Relaxed surfaces of Rb2NaYH6 (Fm-3m)

Miller indices refer to the conventional cell with roughly a = 9.1 Å. A slab's termination, or an adsorbate's site, needn't be the most stable one. Unless it was free, the lattice is the bulk crystal's, which may come from another functional.

A (100) slab (36 H, 6 Na, 12 Rb and 6 Y atoms), relaxed in r2SCAN:
60
Lattice="9.0279 0 0 0 9.0279 0 0 0 29.4418" pbc="T T F"
H 8.508 0 7.962
H 5.034 4.514 7.962
Rb 6.771 2.257 8.217
Rb 6.771 6.771 8.217
Y 0.093 0 10.038
Y 4.421 4.514 10.038
H 8.887 2.178 10.138
H 4.655 2.336 10.138
H 4.655 6.691 10.138
H 8.887 6.85 10.138
H 6.884 0 10.168
H 6.658 4.514 10.168
H 2.205 0 10.415
Na 4.445 0 10.429
Na 0.069 4.514 10.429
H 2.309 4.514 10.415
H 8.93 0 12.21
H 4.612 4.514 12.21
Rb 6.771 2.257 12.404
Rb 6.771 6.771 12.404
Rb 2.257 2.257 12.464
Rb 2.257 6.771 12.464
H 4.542 0 12.583
H 9 4.514 12.583
H 2.349 0 14.721
Y 4.528 0 14.721
H 6.687 0 14.721
Na 9.001 0 14.721
H 4.475 2.168 14.721
H 0.039 2.345 14.721
H 2.165 4.514 14.721
Na 4.541 4.514 14.721
H 6.855 4.514 14.721
Y 9.014 4.514 14.721
H 0.039 6.682 14.721
H 4.475 6.859 14.721
H 4.542 0 16.859
H 9 4.514 16.859
Rb 2.257 2.257 16.978
Rb 6.771 2.257 17.038
Rb 2.257 6.771 16.978
Rb 6.771 6.771 17.038
H 8.93 0 17.232
H 4.612 4.514 17.232
H 2.205 0 19.027
Na 4.445 0 19.013
Na 0.069 4.514 19.013
H 2.309 4.514 19.027
H 6.884 0 19.274
H 8.887 2.178 19.304
H 4.655 2.336 19.304
H 6.658 4.514 19.274
H 4.655 6.691 19.304
H 8.887 6.85 19.304
Y 0.093 0 19.404
Y 4.421 4.514 19.404
Rb 6.771 2.257 21.225
Rb 6.771 6.771 21.225
H 8.508 0 21.48
H 5.034 4.514 21.48

A (100) slab (18 H, 3 Na, 6 Rb and 3 Y atoms), relaxed in r2SCAN with the first 10 atoms held:
30
Lattice="6.3837 0 0 0 6.3837 0 0 0 27.2755" pbc="T T F"
H 3.192 3.192 12.464
H 0 0 12.645
Rb 3.192 0 12.555
Rb 0 3.192 12.555
Y 0 0 14.812
H 1.532 1.532 14.812
H 4.852 1.532 14.812
Na 3.192 3.192 14.812
H 1.532 4.852 14.812
H 4.852 4.852 14.812
H 0 0 7.839
Rb 3.192 0 8.11
Rb 0 3.192 8.11
H 3.192 3.192 8.112
Na 0 0 10.194
H 1.664 1.664 10.29
H 4.72 1.664 10.29
Y 3.192 3.192 10.303
H 1.664 4.72 10.29
H 4.72 4.72 10.29
H 0 0 16.962
Rb 3.192 0 17.117
Rb 0 3.192 17.117
H 3.192 3.192 17.215
Na 0 0 19.191
H 1.675 1.675 19.214
H 4.708 1.675 19.214
H 1.675 4.708 19.214
H 4.708 4.708 19.214
Y 3.192 3.192 19.272

A (110) slab (24 H, 4 Na, 8 Rb and 4 Y atoms), relaxed in r2SCAN:
40
Lattice="6.3837 0 0 0 9.0279 0 0 0 28.539" pbc="T T F"
H 1.76 0 8.276
H 4.624 0 8.276
Y 0 0 9.381
Rb 3.192 2.011 9.534
Rb 3.192 7.017 9.534
H 0 2.225 9.554
H 0 6.803 9.554
Na 0 4.514 9.79
H 1.764 4.514 11.002
H 4.62 4.514 11.002
H 1.422 0 11.104
H 4.962 0 11.104
Y 3.192 4.514 12.613
Na 3.192 0 12.733
Rb 0 2.147 12.684
H 3.192 2.349 12.687
H 3.192 6.679 12.687
Rb 0 6.881 12.684
H 1.625 4.514 14.1
H 4.759 4.514 14.1
H 1.567 0 14.439
H 4.817 0 14.439
Na 0 4.514 15.806
Y 0 0 15.926
H 0 2.165 15.853
Rb 3.192 2.367 15.855
Rb 3.192 6.661 15.855
H 0 6.863 15.853
H 1.77 4.514 17.435
H 4.613 4.514 17.435
H 1.428 0 17.537
H 4.956 0 17.537
Na 3.192 0 18.749
H 3.192 2.289 18.985
Rb 0 2.503 19.005
Rb 0 6.525 19.005
H 3.192 6.739 18.985
Y 3.192 4.514 19.158
H 1.432 4.514 20.263
H 4.951 4.514 20.263

A (111) slab (36 H, 6 Na, 12 Rb and 6 Y atoms), relaxed in r2SCAN:
60
Lattice="6.3837 0 0 0 11.0568 0 0 0 31.5367" pbc="T T F"
Na 0 3.65 8.412
H 1.697 4.555 9.134
H 4.687 4.555 9.134
H 0 1.773 9.288
Rb 0 7.647 9.335
H 3.192 7.341 9.391
Rb 3.192 1.578 9.471
H 1.581 10.216 9.503
H 4.802 10.216 9.503
Y 3.192 5.487 10.391
Y 0 0.037 10.595
H 3.192 3.753 11.733
H 1.633 6.31 11.681
H 4.751 6.31 11.681
Rb 3.192 9.159 11.721
H 0 9.303 11.828
H 1.501 0.987 11.863
H 4.883 0.987 11.863
Rb 0 3.699 11.995
Na 0 7.369 13.146
Na 3.192 1.845 13.21
Rb 3.192 5.534 14.395
H 1.533 2.819 14.519
H 4.85 2.819 14.519
H 0 5.444 14.495
H 1.661 8.314 14.515
H 4.723 8.314 14.515
Rb 0 11.05 14.473
H 3.192 11 14.549
Y 0 3.686 15.768
Y 3.192 9.214 15.768
H 0 1.928 17.042
H 1.533 4.552 17.018
H 4.85 4.552 17.018
H 3.192 7.428 16.988
H 1.661 10.114 17.022
H 4.723 10.114 17.022
Rb 3.192 1.838 17.141
Rb 0 7.378 17.064
Na 3.192 5.526 18.327
Na 0 0.002 18.39
Rb 0 3.672 19.542
H 1.501 6.384 19.674
H 4.883 6.384 19.674
H 0 9.125 19.709
H 3.192 3.618 19.804
Rb 3.192 9.269 19.815
H 1.633 1.061 19.856
H 4.751 1.061 19.856
Y 0 7.335 20.942
Y 3.192 1.884 21.145
H 1.581 8.212 22.033
H 4.802 8.212 22.033
H 3.192 0.03 22.146
Rb 3.192 5.793 22.066
H 0 5.598 22.249
Rb 0 10.781 22.202
H 1.697 2.816 22.403
H 4.687 2.816 22.403
Na 0 3.721 23.124

A (331) slab (30 H, 5 Na, 10 Rb and 5 Y atoms), relaxed in r2SCAN with the first 21 atoms held:
50
Lattice="6.3837 0 0 3.1918 13.9129 0 0 0 27.1664" pbc="T T F"
Y 3.192 5.126 11.512
Rb 6.384 2.929 12.03
H 3.192 3.017 12.009
H 4.852 9.9 12.092
H 7.915 9.9 12.092
Na 3.192 0.732 12.548
H 1.66 5.477 13.003
H 4.724 5.477 13.003
Rb 3.192 12.448 13.065
H 6.384 12.36 13.086
Y 6.384 10.252 13.583
Rb 3.192 8.055 14.101
H 6.384 8.143 14.08
H 1.532 1.113 14.163
H 4.852 1.113 14.163
Na 6.384 5.858 14.619
Rb 3.192 3.661 15.137
H 4.852 10.603 15.074
H 7.915 10.603 15.074
H 6.384 3.573 15.157
Y 6.384 1.465 15.654
H 4.953 13.549 8.168
H 7.814 13.549 8.168
H 6.384 2.034 8.845
Na 6.384 4.123 8.861
Rb 3.192 1.852 9.008
Y 3.192 13.768 9.264
H 3.192 11.641 9.903
H 1.627 4.816 10.008
H 4.757 4.816 10.008
Rb 6.384 11.96 9.993
Na 3.192 9.594 10.799
H 1.441 0.325 10.879
H 4.942 0.325 10.879
H 3.192 7.291 10.986
Rb 6.384 7.216 11.322
H 1.772 6.439 15.995
H 4.612 6.439 15.995
H 3.192 13.161 15.998
Rb 6.384 13.532 16.217
Na 3.192 10.924 16.414
H 1.614 1.771 16.953
H 4.77 1.771 16.953
H 3.192 8.853 17.128
Rb 6.384 8.506 17.252
Y 3.192 6.653 17.719
H 3.192 4.552 17.803
Rb 6.384 4.424 18.281
H 4.944 6.856 18.835
H 7.823 6.856 18.835
